Relaxed structures: Fm-3m BaO(100) on P63/mmc CuScO2(11-20)

4 cells of BaO(100) on 1 of CuScO2(11-20), with [001] along [1-100]; the film is strained by +3.1% and +0.9% in the plane and −1.0% along its normal. The learned potential PET-MAD placed the film on the substrate, for up to three pairs of terminations. DFT then relaxed up to 6 Å on each side of the interface, with the rest of the substrate held and the rest of the film rigid, and the same atoms of each slab alone.

The interface (28 Ba, 24 Cu, 76 O and 24 Sc atoms), relaxed in r2SCAN+rVV10:
152
Lattice="5.5636 0 0 0 11.3781 0 0 0 50.4" pbc="T T F"
O 1.075 1.029 7.141
O 4.488 6.72 7.144
O 1.072 4.646 7.15
O 4.487 10.335 7.15
Cu 1.067 2.837 7.28
Sc 2.779 5.684 7.26
Cu 4.499 8.527 7.284
Sc 2.78 11.372 7.26
Sc 5.561 5.685 8.574
Sc 5.562 11.375 8.572
O 3.709 1.027 8.689
Cu 3.661 2.841 8.743
O 3.707 4.657 8.694
O 1.852 6.717 8.691
Cu 1.897 8.531 8.743
O 1.853 10.347 8.694
Sc 2.781 0.001 10.33
O 0.929 1.013 10.278
Cu 0.94 2.843 10.26
O 0.928 4.675 10.281
Sc 2.781 5.688 10.33
O 4.634 6.702 10.28
Cu 4.628 8.533 10.259
O 4.635 10.365 10.28
Sc 0 0 11.874
O 3.709 1.02 11.874
Cu 3.709 2.845 11.874
O 3.709 4.669 11.874
Sc 0 5.689 11.874
O 1.855 6.709 11.874
Cu 1.855 8.534 11.874
O 1.855 10.358 11.874
Sc 2.782 0 13.48
O 0.927 1.02 13.48
Cu 0.927 2.845 13.48
O 0.927 4.669 13.48
Sc 2.782 5.689 13.48
O 4.636 6.709 13.48
Cu 4.636 8.534 13.48
O 4.636 10.358 13.48
Sc 0 0 15.086
O 3.709 1.02 15.086
Cu 3.709 2.845 15.086
O 3.709 4.669 15.086
Sc 0 5.689 15.086
O 1.855 6.709 15.086
Cu 1.855 8.534 15.086
O 1.855 10.358 15.086
Sc 2.782 0 16.692
O 0.927 1.02 16.692
Cu 0.927 2.845 16.692
O 0.927 4.669 16.692
Sc 2.782 5.689 16.692
O 4.636 6.709 16.692
Cu 4.636 8.534 16.692
O 4.636 10.358 16.692
Sc 0 0 18.298
O 3.709 1.02 18.298
Cu 3.709 2.845 18.298
O 3.709 4.669 18.298
Sc 0 5.689 18.298
O 1.855 6.709 18.298
Cu 1.855 8.534 18.298
O 1.855 10.358 18.298
Sc 2.783 0 19.905
O 0.926 1.025 19.897
Cu 0.921 2.845 19.893
O 0.924 4.665 19.898
Sc 2.781 5.689 19.905
O 4.638 6.714 19.898
Cu 4.643 8.534 19.893
O 4.64 10.354 19.898
Sc 0.002 0.001 21.48
O 3.722 1.018 21.481
Cu 3.714 2.845 21.53
O 3.719 4.672 21.483
Sc 5.563 5.691 21.48
O 1.843 6.707 21.481
Cu 1.853 8.534 21.53
O 1.846 10.361 21.483
Sc 2.785 0.002 23.136
O 0.931 1.043 23.108
Cu 0.95 2.847 23.059
O 0.924 4.651 23.112
Sc 2.78 5.69 23.136
O 4.634 6.732 23.108
Cu 4.612 8.536 23.058
O 4.64 10.339 23.112
Cu 3.624 2.853 24.371
Cu 1.944 8.542 24.374
Sc 0.002 0.006 24.628
O 3.794 1.055 24.576
O 3.782 4.651 24.594
Sc 5.563 5.696 24.628
O 1.772 6.744 24.576
O 1.783 10.34 24.594
O 5.555 0.003 26.677
O 0.009 5.693 26.677
Ba 2.778 0.049 26.87
Ba 5.535 2.866 26.946
Ba 2.786 5.739 26.87
Ba 0.029 8.555 26.947
O 2.483 2.752 27.2
O 3.08 8.442 27.2
O 5.5 2.902 29.58
O 0.061 8.591 29.58
Ba 0.006 0.025 29.654
O 2.786 0.012 29.679
Ba 2.76 2.876 29.672
Ba 0.002 5.714 29.654
O 2.757 5.701 29.679
Ba 2.804 8.566 29.672
O 0.001 0.022 32.38
Ba 2.783 0.022 32.38
Ba 0.001 2.866 32.38
O 2.783 2.866 32.38
O 0.001 5.711 32.38
Ba 2.783 5.711 32.38
Ba 0.001 8.555 32.38
O 2.783 8.555 32.38
Ba 0.001 0.022 35.111
O 2.783 0.022 35.111
O 0.001 2.866 35.111
Ba 2.783 2.866 35.111
Ba 0.001 5.711 35.111
O 2.783 5.711 35.111
O 0.001 8.555 35.111
Ba 2.783 8.555 35.111
O 0.001 0.022 37.841
Ba 2.783 0.022 37.841
Ba 0.001 2.866 37.841
O 2.783 2.866 37.841
O 0.001 5.711 37.841
Ba 2.783 5.711 37.841
Ba 0.001 8.555 37.841
O 2.783 8.555 37.841
Ba 0.003 0.026 40.587
O 2.771 0.016 40.644
Ba 2.785 2.87 40.587
O 5.553 2.861 40.644
Ba 0.003 5.715 40.587
O 2.771 5.705 40.644
O 5.553 8.55 40.644
Ba 2.785 8.559 40.587
O 5.559 0 43.152
O 2.778 2.845 43.152
O 5.559 5.689 43.152
O 2.778 8.534 43.152
Ba 2.781 0.019 43.273
Ba 5.563 2.864 43.273
Ba 2.781 5.708 43.273
Ba 5.563 8.553 43.273

The strained slab of Fm-3m BaO(100) alone (28 Ba and 28 O atoms), relaxed in r2SCAN+rVV10:
56
Lattice="5.5636 0 0 0 11.3781 0 0 0 30.24" pbc="T T F"
Ba 2.783 0.046 6.975
Ba 0.002 2.891 6.974
Ba 2.784 5.736 6.974
Ba 0.001 8.58 6.974
O 2.784 2.709 7.096
O 0.002 5.553 7.096
O 2.791 8.398 7.096
O 0.005 11.242 7.096
O 2.785 0.009 9.585
O 0.003 2.854 9.585
O 2.785 5.698 9.586
O 0.002 8.543 9.586
Ba 0.002 0.04 9.654
Ba 2.784 2.884 9.653
Ba 0.002 5.728 9.655
Ba 2.784 8.573 9.654
O 0.005 0.021 12.396
Ba 2.787 0.021 12.396
Ba 0.005 2.865 12.396
O 2.787 2.865 12.396
O 0.005 5.71 12.396
Ba 2.787 5.71 12.396
Ba 0.005 8.554 12.396
O 2.787 8.554 12.396
Ba 0.005 0.021 15.127
O 2.787 0.021 15.127
O 0.005 2.865 15.127
Ba 2.787 2.865 15.127
Ba 0.005 5.71 15.127
O 2.787 5.71 15.127
O 0.005 8.554 15.127
Ba 2.787 8.554 15.127
O 0.005 0.021 17.857
Ba 2.787 0.021 17.857
Ba 0.005 2.865 17.857
O 2.787 2.865 17.857
O 0.005 5.71 17.857
Ba 2.787 5.71 17.857
Ba 0.005 8.554 17.857
O 2.787 8.554 17.857
Ba 0.007 0.025 20.604
Ba 2.789 2.869 20.604
Ba 0.007 5.714 20.604
Ba 2.789 8.558 20.604
O 2.775 0.015 20.66
O 5.556 2.859 20.66
O 2.775 5.704 20.66
O 5.556 8.548 20.66
O 0 -0.001 23.168
O 2.781 2.844 23.168
O 0 5.688 23.168
O 2.781 8.533 23.168
Ba 2.785 0.018 23.289
Ba 0.003 2.862 23.289
Ba 2.785 5.707 23.289
Ba 0.003 8.551 23.289
